Relaxed structures: Pm-3m SrZrO3(100) on Fd-3m Si(100)

4 cells of SrZrO3(100) on 5 of Si(100), with [001] along [01-3]; the film is strained by +3.7% and +3.7% in the plane and −1.3% along its normal. The learned potential PET-MAD placed the film on the substrate, for up to three pairs of terminations. DFT then relaxed up to 6 Å on each side of the interface, with the rest of the substrate held and the rest of the film rigid, and the same atoms of each slab alone.

The interface (10 H, 60 O, 85 Si, 20 Sr and 20 Zr atoms), relaxed in r2SCAN+rVV10:
195
Lattice="3.8403 7.6806 0 -7.6806 3.8403 0 0 0 56" pbc="T T F"
H -1.918 1.659 6.564
H -5.758 5.5 6.564
H -1.918 5.5 6.564
H 1.923 5.5 6.564
H -1.918 9.34 6.564
H -5.766 3.691 7.714
H -1.926 3.691 7.714
H -5.766 7.531 7.714
H -1.926 7.531 7.714
H 1.915 7.531 7.714
Si -1.921 2.223 7.938
Si -5.761 6.063 7.938
Si -1.92 6.063 7.938
Si 1.92 6.063 7.938
Si -1.921 9.904 7.938
Si -0.001 1.895 9.229
Si -3.842 5.736 9.229
Si -0.001 5.736 9.229
Si -3.842 9.576 9.229
Si -0.001 9.576 9.229
Si -3.84 3.818 10.586
Si 0 3.818 10.586
Si -3.84 7.658 10.586
Si 0 7.658 10.586
Si -3.84 11.498 10.586
Si -5.761 3.842 11.942
Si -1.921 3.842 11.942
Si 1.92 3.842 11.942
Si -1.921 7.683 11.942
Si 1.92 7.683 11.942
Si -1.92 1.92 13.296
Si -5.76 5.76 13.296
Si -1.92 5.76 13.296
Si 1.92 5.76 13.296
Si -1.92 9.601 13.296
Si -3.84 1.92 14.654
Si 0 1.92 14.654
Si -3.84 5.76 14.654
Si 0 5.76 14.654
Si -3.84 9.601 14.654
Si 0 0 16.012
Si -3.84 3.84 16.012
Si 0 3.84 16.012
Si -3.84 7.681 16.012
Si 0 7.681 16.012
Si -5.76 3.84 17.369
Si -1.92 3.84 17.369
Si 1.92 3.84 17.369
Si -1.92 7.681 17.369
Si 1.92 7.681 17.369
Si -1.92 1.92 18.727
Si -5.76 5.76 18.727
Si -1.92 5.76 18.727
Si 1.92 5.76 18.727
Si -1.92 9.601 18.727
Si -3.84 1.92 20.085
Si 0 1.92 20.085
Si -3.84 5.76 20.085
Si 0 5.76 20.085
Si -3.84 9.601 20.085
Si 0 0 21.443
Si -3.84 3.84 21.443
Si 0 3.84 21.443
Si -3.84 7.681 21.443
Si 0 7.681 21.443
Si -5.76 3.84 22.8
Si -1.92 3.84 22.8
Si 1.92 3.84 22.8
Si -1.92 7.681 22.8
Si 1.92 7.681 22.8
Si -1.92 1.92 24.158
Si -5.76 5.76 24.158
Si -1.92 5.76 24.158
Si 1.92 5.76 24.158
Si -1.92 9.601 24.158
Si 0.023 9.584 25.448
Si -0.011 1.857 25.517
Si -0.01 5.713 25.543
Si -3.835 5.839 25.547
Si -3.846 9.607 25.532
Si -3.83 3.827 26.75
Si -0.048 7.703 26.827
Si 0.024 3.735 26.876
Si 3.756 7.642 26.949
Si -3.879 7.771 26.992
Si -5.724 3.953 28.103
Si -1.938 3.82 28.169
Si -5.802 7.592 28.338
Si 1.764 7.589 28.341
Si -1.892 7.856 28.288
Si -4.827 5.666 29.31
Si -1.593 5.804 29.349
Si -2.576 1.901 29.503
Si 0.794 5.623 29.513
Si -1.164 9.916 29.482
Sr -4.139 10.104 30.939
O -2.174 1.769 31.151
O 1.025 5.539 31.228
O -1.557 10.211 31.154
O -3.861 7.823 31.484
Sr -0.775 7.847 31.55
Sr 1.422 2.881 31.569
Sr -2.897 4.351 31.582
O 0.104 0.298 32.914
O -0.61 3.398 33.123
O -4.735 5.334 33.124
O -1.761 6.151 33.131
Zr -1.659 1.505 33.205
Zr -5.503 3.352 33.269
Zr 0.351 5.34 33.321
Zr -3.556 7.329 33.325
O 0.966 7.397 33.406
O -3.537 2.658 33.553
O -2.44 9.068 33.703
O 2.139 4.414 33.752
O -1.451 1.401 35.231
O -5.776 3.654 35.249
Sr -2.539 4.521 35.323
O -0.038 5.453 35.283
O -3.614 6.871 35.344
Sr -0.617 8.14 35.331
Sr -4.423 10.327 35.268
Sr -6.282 6.245 35.38
O 0.255 0.538 37.313
Zr -1.665 1.498 37.313
O -3.585 2.458 37.313
Zr -5.505 3.418 37.313
O -0.705 3.418 37.313
O 2.175 4.378 37.313
O -4.545 5.338 37.313
Zr 0.255 5.338 37.313
O -1.665 6.298 37.313
Zr -3.585 7.258 37.313
O 1.215 7.258 37.313
O -2.625 9.178 37.313
O -1.665 1.498 39.356
Sr 1.215 2.458 39.356
O -5.505 3.418 39.356
Sr -2.625 4.378 39.356
O 0.255 5.338 39.356
Sr 3.135 6.298 39.356
O -3.585 7.258 39.356
Sr -0.705 8.218 39.356
O 0.255 0.538 41.398
Zr -1.665 1.498 41.398
O -3.585 2.458 41.398
Zr -5.505 3.418 41.398
O -0.705 3.418 41.398
O 2.175 4.378 41.398
O -4.545 5.338 41.398
Zr 0.255 5.338 41.398
O -1.665 6.298 41.398
Zr -3.585 7.258 41.398
O 1.215 7.258 41.398
O -2.625 9.178 41.398
O -1.665 1.498 43.44
Sr 1.215 2.458 43.44
O -5.505 3.418 43.44
Sr -2.625 4.378 43.44
O 0.255 5.338 43.44
Sr 3.135 6.298 43.44
O -3.585 7.258 43.44
Sr -0.705 8.218 43.44
O 0.254 0.532 45.449
Zr -1.671 1.494 45.444
O -3.586 2.452 45.449
Zr -5.511 3.414 45.444
O -0.7 3.413 45.448
O 2.174 4.372 45.449
O -4.54 5.333 45.448
Zr 0.249 5.334 45.444
O -1.666 6.292 45.449
Zr -3.591 7.255 45.444
O 1.221 7.253 45.448
O -2.62 9.174 45.448
O -1.653 1.498 47.525
O -5.493 3.418 47.525
O 0.267 5.339 47.525
O -3.573 7.259 47.525
Sr 1.193 2.455 47.702
Sr -2.647 4.375 47.702
Sr 3.114 6.296 47.702
Sr -0.727 8.216 47.702
O 0.255 0.534 49.412
Zr -1.678 1.493 49.432
O -3.585 2.454 49.412
Zr -5.518 3.414 49.432
O -0.704 3.418 49.413
O 2.175 4.374 49.412
O -4.544 5.338 49.413
Zr 0.242 5.334 49.432
O -1.665 6.294 49.412
Zr -3.598 7.254 49.432
O 1.216 7.258 49.413
O -2.624 9.178 49.413

The strained slab of Pm-3m SrZrO3(100) alone (60 O, 20 Sr and 20 Zr atoms), relaxed in r2SCAN+rVV10:
100
Lattice="3.8403 7.6806 0 -7.6806 3.8403 0 0 0 32" pbc="T T F"
O -2.058 1.727 6.939
O -5.038 3.154 6.923
O 0.723 5.073 6.923
O -3.977 7.487 6.939
Sr -2.754 4.087 7.202
Sr -6.274 6.559 7.162
Sr -0.514 8.48 7.162
Sr -4.673 9.847 7.201
O -7.555 4.023 8.665
O -1.794 5.943 8.666
Zr -1.552 1.481 8.868
Zr -5.485 3.423 8.871
Zr 0.275 5.343 8.871
O -4.81 5.429 8.851
Zr -3.472 7.242 8.868
O 0.95 7.35 8.851
O -0.346 3.206 8.959
O -2.266 8.967 8.959
O -3.413 2.72 9.223
O -5.332 8.48 9.223
O -1.641 1.204 10.921
O -5.72 3.474 10.925
O 0.041 5.393 10.925
O -3.561 6.964 10.921
Sr -2.511 4.503 11.022
Sr -6.219 6.342 10.969
Sr -0.458 8.264 10.968
Sr -4.432 10.262 11.022
Zr -1.638 1.472 12.958
O -3.558 2.432 12.958
Zr -5.478 3.392 12.958
O -0.678 3.392 12.958
O -7.398 4.352 12.958
O -4.518 5.312 12.958
Zr 0.282 5.312 12.958
O -1.638 6.273 12.958
Zr -3.558 7.233 12.958
O 1.242 7.233 12.958
O -5.478 8.193 12.958
O -2.598 9.153 12.958
O -1.638 1.472 15
O -5.478 3.392 15
Sr -2.598 4.352 15
O 0.282 5.312 15
Sr -6.438 6.273 15
O -3.558 7.233 15
Sr -0.678 8.193 15
Sr -4.518 10.113 15
Zr -1.638 1.472 17.042
O -3.558 2.432 17.042
Zr -5.478 3.392 17.042
O -0.678 3.392 17.042
O -7.398 4.352 17.042
O -4.518 5.312 17.042
Zr 0.282 5.312 17.042
O -1.638 6.273 17.042
Zr -3.558 7.233 17.042
O 1.242 7.233 17.042
O -5.478 8.193 17.042
O -2.598 9.153 17.042
O -1.638 1.472 19.085
O -5.478 3.392 19.085
Sr -2.598 4.352 19.085
O 0.282 5.312 19.085
Sr -6.438 6.273 19.085
O -3.558 7.233 19.085
Sr -0.678 8.193 19.085
Sr -4.518 10.113 19.085
Zr -1.644 1.468 21.089
O -3.559 2.426 21.093
Zr -5.484 3.389 21.089
O -0.672 3.388 21.092
O -7.399 4.347 21.093
O -4.513 5.308 21.092
Zr 0.276 5.309 21.089
O -1.639 6.267 21.093
Zr -3.564 7.229 21.089
O 1.248 7.228 21.092
O -5.479 8.187 21.093
O -2.592 9.148 21.092
O -1.626 1.473 23.169
O -5.466 3.393 23.169
O 0.295 5.313 23.169
O -3.546 7.233 23.169
Sr -2.62 4.35 23.346
Sr -6.46 6.27 23.346
Sr -0.7 8.19 23.346
Sr -4.54 10.11 23.346
Zr -1.65 1.468 25.077
O -3.558 2.428 25.056
Zr -5.491 3.388 25.077
O -0.677 3.392 25.057
O -7.398 4.348 25.056
O -4.517 5.312 25.057
Zr 0.27 5.308 25.077
O -1.638 6.269 25.056
Zr -3.571 7.228 25.077
O 1.243 7.233 25.057
O -5.478 8.189 25.056
O -2.597 9.153 25.057

The interface (10 H, 60 O, 85 Si, 20 Sr and 20 Zr atoms), relaxed in r2SCAN+rVV10:
195
Lattice="3.8403 7.6806 0 -7.6806 3.8403 0 0 0 57.6" pbc="T T F"
H -1.918 1.659 7.065
H -5.758 5.5 7.065
H -1.918 5.5 7.065
H 1.923 5.5 7.065
H -1.918 9.34 7.065
H -5.766 3.691 8.215
H -1.926 3.691 8.215
H -5.766 7.531 8.215
H -1.926 7.531 8.215
H 1.915 7.531 8.215
Si -1.921 2.223 8.439
Si -5.761 6.063 8.439
Si -1.92 6.063 8.439
Si 1.92 6.063 8.439
Si -1.921 9.904 8.439
Si -0.001 1.895 9.73
Si -3.842 5.736 9.73
Si -0.001 5.736 9.73
Si -3.842 9.576 9.73
Si -0.001 9.576 9.73
Si -3.84 3.818 11.086
Si 0 3.818 11.086
Si -3.84 7.658 11.086
Si 0 7.658 11.086
Si -3.84 11.498 11.086
Si -5.761 3.842 12.442
Si -1.921 3.842 12.442
Si 1.92 3.842 12.442
Si -1.921 7.683 12.442
Si 1.92 7.683 12.442
Si -1.92 1.92 13.797
Si -5.76 5.76 13.797
Si -1.92 5.76 13.797
Si 1.92 5.76 13.797
Si -1.92 9.601 13.797
Si -3.84 1.92 15.155
Si 0 1.92 15.155
Si -3.84 5.76 15.155
Si 0 5.76 15.155
Si -3.84 9.601 15.155
Si 0 0 16.512
Si -3.84 3.84 16.512
Si 0 3.84 16.512
Si -3.84 7.681 16.512
Si 0 7.681 16.512
Si -5.76 3.84 17.87
Si -1.92 3.84 17.87
Si 1.92 3.84 17.87
Si -1.92 7.681 17.87
Si 1.92 7.681 17.87
Si -1.92 1.92 19.228
Si -5.76 5.76 19.228
Si -1.92 5.76 19.228
Si 1.92 5.76 19.228
Si -1.92 9.601 19.228
Si -3.84 1.92 20.585
Si 0 1.92 20.585
Si -3.84 5.76 20.585
Si 0 5.76 20.585
Si -3.84 9.601 20.585
Si 0 0 21.943
Si -3.84 3.84 21.943
Si 0 3.84 21.943
Si -3.84 7.681 21.943
Si 0 7.681 21.943
Si -5.76 3.84 23.301
Si -1.92 3.84 23.301
Si 1.92 3.84 23.301
Si -1.92 7.681 23.301
Si 1.92 7.681 23.301
Si -1.92 1.92 24.659
Si -5.76 5.76 24.659
Si -1.92 5.76 24.659
Si 1.92 5.76 24.659
Si -1.92 9.601 24.659
Si 0.003 5.686 26.021
Si -3.837 5.838 25.967
Si -3.844 9.649 26.029
Si 0.003 9.584 26.015
Si -0.004 1.925 26.058
Si -3.808 3.913 27.239
Si -0.041 7.598 27.335
Si 0.005 0.021 27.443
Si -3.834 7.73 27.373
Si 0.001 3.821 27.506
Si -5.647 3.804 28.66
Si 1.871 7.634 28.743
Si -1.924 7.702 28.734
Si -2.018 3.87 28.754
Si -5.661 7.606 28.861
Si -2.731 1.915 29.799
Si 1.213 5.705 29.853
Si -2.536 5.826 30.047
Si -1.307 9.611 29.967
Si -4.997 5.6 30.071
O -5.22 5.37 31.735
O -2.181 6.014 31.698
O -0.169 0.198 32.392
Zr -2.231 1.263 32.41
Zr -6.091 3.127 32.381
Zr -0.169 5.071 32.378
Zr -4.123 7.262 32.433
O -1.037 3.302 32.535
O 0.758 7.125 32.69
O 1.751 4.248 32.797
O -3.957 2.239 32.903
O -3.111 8.978 32.851
Sr 0.673 2.162 34.203
O -3.853 6.57 34.198
O -5.781 3.738 34.284
Sr -3.007 4.097 34.298
O -0.64 5.432 34.29
Sr 2.597 6.326 34.324
Sr -1.089 8.004 34.326
O -1.7 1.338 34.376
O 1.886 4.526 36.181
O -2.764 8.917 36.195
Zr -2.102 1.366 36.34
O -3.846 2.575 36.296
Zr -5.95 3.291 36.308
Zr -0.185 5.176 36.312
Zr -4.013 7.054 36.325
O 0.553 7.27 36.29
O -0.837 3.183 36.354
O 3.563 7.75 36.415
O -5.259 5.389 36.486
O -2.237 5.915 36.511
O -2.064 1.38 38.339
Sr 0.816 2.34 38.339
O -5.905 3.3 38.339
Sr -3.024 4.26 38.339
O -0.144 5.22 38.339
Sr 2.736 6.18 38.339
O -3.984 7.14 38.339
Sr -1.104 8.1 38.339
O -0.144 0.42 40.381
Zr -2.064 1.38 40.381
O -3.984 2.34 40.381
Zr -5.905 3.3 40.381
O -1.104 3.3 40.381
O 1.776 4.26 40.381
O -4.944 5.22 40.381
Zr -0.144 5.22 40.381
O -2.064 6.18 40.381
Zr -3.984 7.14 40.381
O 0.816 7.14 40.381
O -3.024 9.06 40.381
O -2.064 1.38 42.423
Sr 0.816 2.34 42.423
O -5.905 3.3 42.423
Sr -3.024 4.26 42.423
O -0.144 5.22 42.423
Sr 2.736 6.18 42.423
O -3.984 7.14 42.423
Sr -1.104 8.1 42.423
O -0.144 0.42 44.465
Zr -2.064 1.38 44.465
O -3.984 2.34 44.465
Zr -5.905 3.3 44.465
O -1.104 3.3 44.465
O 1.776 4.26 44.465
O -4.944 5.22 44.465
Zr -0.144 5.22 44.465
O -2.064 6.18 44.465
Zr -3.984 7.14 44.465
O 0.816 7.14 44.465
O -3.024 9.06 44.465
Sr 0.961 2.606 46.443
Sr -2.879 4.527 46.443
Sr 2.882 6.447 46.443
Sr -0.959 8.367 46.443
O -2.174 1.179 46.495
O -6.014 3.099 46.495
O -0.254 5.019 46.495
O -4.094 6.94 46.495
O -0.18 0.372 48.507
O -4.02 2.292 48.507
O -1.147 3.268 48.497
O 1.74 4.212 48.507
O -4.988 5.188 48.497
O -2.1 6.132 48.507
O 0.773 7.108 48.497
O -3.068 9.028 48.497
Zr -2.035 1.457 48.565
Zr -5.875 3.377 48.565
Zr -0.115 5.298 48.565
Zr -3.955 7.218 48.565
Sr 0.97 2.656 50.253
Sr -2.87 4.577 50.253
Sr 2.89 6.497 50.253
Sr -0.95 8.417 50.253
O -0.311 4.898 50.536
O -4.151 6.818 50.536
O 1.609 8.738 50.536
O -2.231 10.658 50.536

The strained slab of Pm-3m SrZrO3(100) alone (60 O, 20 Sr and 20 Zr atoms), relaxed in r2SCAN+rVV10:
100
Lattice="3.8403 7.6806 0 -7.6806 3.8403 0 0 0 32" pbc="T T F"
O -0.133 0.463 6.856
O -4.923 5.241 6.904
O -2.053 6.224 6.852
O 0.838 7.161 6.902
Zr -2.094 1.37 6.969
Zr -5.953 3.326 6.967
Zr -0.194 5.245 6.968
Zr -4.012 7.131 6.97
O -3.997 2.337 7.103
O -1.133 3.344 7.076
O 1.764 4.257 7.107
O -3.053 9.104 7.074
Sr 0.749 2.289 8.716
Sr -3.106 4.309 8.719
Sr 2.654 6.229 8.717
Sr -1.17 8.05 8.717
O -1.92 1.217 8.875
O -5.982 3.535 8.874
O -0.224 5.461 8.874
O -3.833 6.978 8.876
Zr -2.119 1.384 10.929
O -3.827 2.67 10.853
O -0.792 3.175 10.871
Zr -5.962 3.304 10.93
O 1.933 4.59 10.852
Zr -0.202 5.224 10.929
Zr -4.038 7.144 10.929
O -2.712 8.935 10.873
O -5.278 5.421 10.967
O -2.228 5.863 10.998
O 0.483 7.341 10.969
O 3.533 7.784 10.995
O -2.067 1.404 12.935
Sr 0.814 2.364 12.935
O -5.907 3.324 12.935
Sr -3.026 4.284 12.935
O -0.146 5.244 12.935
Sr 2.734 6.204 12.935
O -3.987 7.165 12.935
Sr -1.106 8.125 12.935
O -0.146 0.444 14.977
Zr -2.067 1.404 14.977
O -3.987 2.364 14.977
Zr -5.907 3.324 14.977
O -1.106 3.324 14.977
O 1.774 4.284 14.977
O -4.947 5.244 14.977
Zr -0.146 5.244 14.977
O -2.067 6.205 14.977
Zr -3.987 7.165 14.977
O 0.814 7.165 14.977
O -3.027 9.085 14.977
O -2.067 1.404 17.02
Sr 0.814 2.364 17.02
O -5.907 3.324 17.02
Sr -3.026 4.284 17.02
O -0.146 5.244 17.02
Sr 2.734 6.204 17.02
O -3.987 7.165 17.02
Sr -1.106 8.125 17.02
O -0.146 0.444 19.062
Zr -2.067 1.404 19.062
O -3.987 2.364 19.062
Zr -5.907 3.324 19.062
O -1.106 3.324 19.062
O 1.774 4.284 19.062
O -4.947 5.244 19.062
Zr -0.146 5.244 19.062
O -2.067 6.205 19.062
Zr -3.987 7.165 19.062
O 0.814 7.165 19.062
O -3.027 9.085 19.062
Sr 0.959 2.631 21.039
Sr -2.881 4.551 21.039
Sr 2.879 6.471 21.039
Sr -0.961 8.391 21.039
O -2.176 1.203 21.092
O -6.016 3.124 21.092
O -0.256 5.044 21.092
O -4.096 6.964 21.092
O -0.182 0.396 23.104
O -4.022 2.316 23.104
O -1.15 3.292 23.093
O 1.738 4.237 23.104
O -4.99 5.212 23.093
O -2.102 6.157 23.104
O 0.77 7.132 23.093
O -3.07 9.052 23.093
Zr -2.037 1.482 23.161
Zr -5.878 3.402 23.161
Zr -0.117 5.322 23.161
Zr -3.958 7.242 23.161
Sr 0.968 2.681 24.849
Sr -2.873 4.601 24.849
Sr 2.888 6.521 24.849
Sr -0.952 8.441 24.849
O -0.313 4.922 25.133
O -4.153 6.842 25.133
O 1.607 8.762 25.133
O -2.233 10.682 25.133
